Relaxed structures: Pd(111) on MgF2(110) (rutile structure)

The metal film is strained to fit the substrate, and the learned potential PET-MAD placed it. DFT then relaxed the substrate's upper half and the film's two nearest planes, with the rest of the film rigid.

The substrate's slab alone (48 F and 24 Mg atoms), relaxed in r2SCAN+rVV10:
72
Lattice="-6.5114 3.0382 0 -6.5114 -9.1146 0 0 0 28.9456" pbc="T T F"
F -9.766 -6.081 5.5
F -9.766 -3.042 5.5
F -3.255 -3.042 5.5
F -3.255 -0.004 5.5
Mg -9.764 -4.561 6.635
Mg -9.764 -1.523 6.635
Mg -3.253 -1.523 6.635
Mg -3.253 1.515 6.635
F -7.736 -7.599 6.669
F -11.793 -4.56 6.673
F -7.736 -4.56 6.669
F -5.281 -4.56 6.673
F -7.736 -1.522 6.669
F -5.281 -1.522 6.673
F -1.224 -1.522 6.669
F -5.281 1.516 6.673
Mg -6.509 -6.079 6.85
Mg -6.509 -3.041 6.85
Mg -6.509 -0.003 6.85
Mg -6.509 3.035 6.85
F -9.764 -6.079 8.052
F -9.764 -3.04 8.052
F -3.253 -3.04 8.052
F -3.253 -0.002 8.052
F -6.511 -6.077 8.766
F -6.511 -3.039 8.766
F -6.511 0 8.766
F -6.511 3.038 8.766
F -8.483 -7.596 10.04
Mg -6.511 -7.596 10.04
Mg -9.767 -6.076 10.04
F -11.052 -4.557 10.04
F -8.483 -4.557 10.04
Mg -6.511 -4.557 10.04
F -4.54 -4.557 10.04
Mg -9.767 -3.038 10.04
Mg -3.256 -3.038 10.04
F -8.483 -1.519 10.04
Mg -6.511 -1.519 10.04
F -4.54 -1.519 10.04
F -1.971 -1.519 10.04
Mg -3.256 0 10.04
Mg -6.511 1.519 10.04
F -4.54 1.519 10.04
F -6.511 -6.077 11.314
F -6.511 -3.039 11.314
F -6.511 0 11.314
F 0 0 11.314
F -9.764 -6.079 12.028
F -9.764 -3.04 12.028
F -3.253 -3.04 12.028
F -3.253 -0.002 12.028
Mg -6.507 -6.079 13.231
Mg -6.507 -3.041 13.231
Mg -6.507 -0.003 13.231
Mg -6.507 3.035 13.231
F -7.734 -7.598 13.411
F -11.792 -4.56 13.408
Mg -9.763 -4.562 13.445
F -7.734 -4.56 13.411
F -5.28 -4.56 13.408
Mg -9.763 -1.523 13.445
F -7.734 -1.522 13.411
F -5.28 -1.522 13.408
Mg -3.252 -1.523 13.445
F -1.223 -1.522 13.411
F -5.28 1.516 13.408
Mg -3.252 1.515 13.445
F -9.764 -6.081 14.579
F -9.764 -3.043 14.579
F -3.253 -3.043 14.579
F -3.253 -0.004 14.579

The strained film alone (48 Pd atoms), relaxed in r2SCAN+rVV10:
48
Lattice="-6.5114 3.0382 0 -6.5114 -9.1146 0 0 0 28.9456" pbc="T T F"
Pd -6.106 -6.747 16.717
Pd -8.819 -6.494 16.717
Pd -11.532 -6.241 16.717
Pd -4.478 -4.469 16.717
Pd -7.191 -4.215 16.717
Pd -9.904 -3.962 16.717
Pd -2.85 -2.19 16.717
Pd -5.563 -1.937 16.717
Pd -8.276 -1.684 16.717
Pd -1.222 0.089 16.717
Pd -3.935 0.342 16.717
Pd -6.648 0.595 16.717
Pd -6.321 -8.307 18.977
Pd -4.693 -6.029 18.977
Pd -7.406 -5.776 18.977
Pd -10.119 -5.522 18.977
Pd -3.065 -3.75 18.977
Pd -5.778 -3.497 18.977
Pd -8.491 -3.244 18.977
Pd -1.437 -1.472 18.977
Pd -4.15 -1.218 18.977
Pd -6.863 -0.965 18.977
Pd -2.522 1.06 18.977
Pd -5.236 1.313 18.977
Pd -7.615 -7.338 21.207
Pd -10.328 -7.085 21.207
Pd -5.987 -5.059 21.207
Pd -8.7 -4.806 21.207
Pd -11.413 -4.553 21.207
Pd -4.359 -2.781 21.207
Pd -7.072 -2.527 21.207
Pd -9.785 -2.274 21.207
Pd -2.731 -0.502 21.207
Pd -5.444 -0.249 21.207
Pd -8.157 0.004 21.207
Pd -6.53 2.283 21.207
Pd -6.168 -6.663 23.453
Pd -8.881 -6.409 23.453
Pd -11.594 -6.156 23.453
Pd -4.54 -4.384 23.453
Pd -7.253 -4.131 23.453
Pd -9.966 -3.878 23.453
Pd -2.912 -2.105 23.453
Pd -5.625 -1.852 23.453
Pd -8.338 -1.599 23.453
Pd -1.284 0.173 23.453
Pd -3.997 0.426 23.453
Pd -6.71 0.68 23.453
